Relaxed surfaces of OsMn2N (P-6m2)

Miller indices refer to the conventional cell with roughly a = 2.6 Å, c = 6.5 Å. A slab's termination, or an adsorbate's site, needn't be the most stable one. Unless it was free, the lattice is the bulk crystal's, which may come from another functional.

A (0001) slab (8 Mn, 4 N and 4 Os atoms), relaxed in r2SCAN:
16
Lattice="2.6556 0 0 0 4.5996 0 0 0 27.4667" pbc="T T F"
N 1.328 0.686 7.543
Mn 0 1.562 8.363
Mn 1.328 3.793 8.472
Os 0 3.085 10.435
Os 1.328 0.787 10.466
Mn 0 1.55 12.488
Mn 1.328 3.853 12.535
N 0 3.084 13.714
N 1.328 0.784 13.752
Mn 0 1.554 14.931
Mn 1.328 3.849 14.979
Os 1.328 0.785 17.032
Os 0 3.087 17.001
Mn 0 1.493 18.995
Mn 1.328 3.861 19.104
N 0 2.985 19.924

A (0001) slab (4 Mn, 2 N and 2 Os atoms), relaxed in r2SCAN with the first 3 atoms held:
8
Lattice="2.6556 0 0 -1.3278 2.2998 0 0 0 25.4147" pbc="T T F"
N 1.328 0.767 10.462
Mn 0 1.533 11.681
Os 1.328 0.767 13.733
Os 1.328 0.767 7.267
Mn 0 1.533 9.239
Mn 0 1.533 15.773
N 1.328 0.767 17.03
Mn 0 1.533 18.193

A (10-12) slab (14 Mn, 7 N and 7 Os atoms), relaxed in r2SCAN with the first 12 atoms held:
28
Lattice="2.6556 0 0 0 7.9982 0 0 0 26.2217" pbc="T T F"
Os 1.328 0.472 10.953
N 0 4.471 10.953
Mn 1.328 5.91 11.027
Mn 0 2.592 11.506
N 1.328 3.149 12.834
Os 0 7.148 12.834
Mn 0 4.588 12.909
Mn 1.328 1.269 13.387
N 0 1.826 14.716
Os 1.328 5.825 14.716
Mn 1.328 3.265 14.79
Mn 0 7.945 15.269
Mn 1.328 0.443 7.346
Os 1.328 3.177 7.274
N 0 7.157 7.266
Mn 0 5.261 7.767
Os 0 1.814 9.044
N 1.328 5.81 9.072
Mn 0 7.25 9.164
Mn 1.328 3.918 9.613
N 1.328 0.525 16.625
Os 0 4.482 16.637
Mn 0 1.953 16.68
Mn 1.328 6.608 17.135
Mn 1.328 0.6 18.482
Os 1.328 3.191 18.48
N 0 7.214 18.58
Mn 0 5.36 18.838

A (10-10) slab (14 Mn, 7 N and 7 Os atoms), relaxed in r2SCAN with the first 12 atoms held:
28
Lattice="2.6556 0 0 0 6.5434 0 0 0 28.9453" pbc="T T F"
Mn 1.328 1.22 11.79
Mn 1.328 5.324 11.79
N 0 0 12.556
Os 0 3.272 12.556
Mn 0 1.22 14.089
Mn 0 5.324 14.089
N 1.328 0 14.856
Os 1.328 3.272 14.856
Mn 1.328 1.22 16.389
Mn 1.328 5.324 16.389
N 0 0 17.156
Os 0 3.272 17.156
N 0 0 7.098
Mn 1.328 1.218 7.364
Mn 1.328 5.325 7.364
Os 0 3.272 7.948
Mn 0 1.239 9.499
Mn 0 5.304 9.499
N 1.328 0 10.22
Os 1.328 3.272 10.231
Mn 0 1.224 18.682
Mn 0 5.319 18.682
N 1.328 0 19.423
Os 1.328 3.272 19.506
Mn 1.328 1.186 21.003
Mn 1.328 5.357 21.003
N 0 0 21.641
Os 0 3.272 21.707

A (10-11) slab (14 Mn, 7 N and 7 Os atoms), relaxed in r2SCAN with the first 12 atoms held:
28
Lattice="2.6556 0 0 1.3278 6.9358 0 0 0 28.8017" pbc="T T F"
Mn 2.656 6.307 11.529
N 1.328 4.902 11.848
Os 2.656 1.053 12.933
Mn 1.328 3.243 12.89
Mn 1.328 5.544 13.699
N 2.656 4.14 14.018
Os 1.328 0.29 15.103
Mn 2.656 2.481 15.06
Mn 2.656 4.782 15.869
N 1.328 3.377 16.188
Mn 1.328 1.718 17.23
Os 1.328 6.464 17.272
Mn 1.328 0.766 7.385
N 1.328 6.415 7.597
Os 2.656 2.606 8.564
Mn 1.328 4.755 8.574
Mn 2.656 0.11 9.385
N 2.656 5.627 9.695
Os 1.328 1.828 10.734
Mn 2.656 4.005 10.743
Mn 1.328 4.012 18.037
N 2.656 2.609 18.363
Mn 2.656 0.981 19.375
Os 2.656 5.674 19.464
Mn 2.656 3.243 20.279
N 1.328 1.86 20.58
Mn 1.328 0.185 21.348
Os 1.328 5.016 21.584
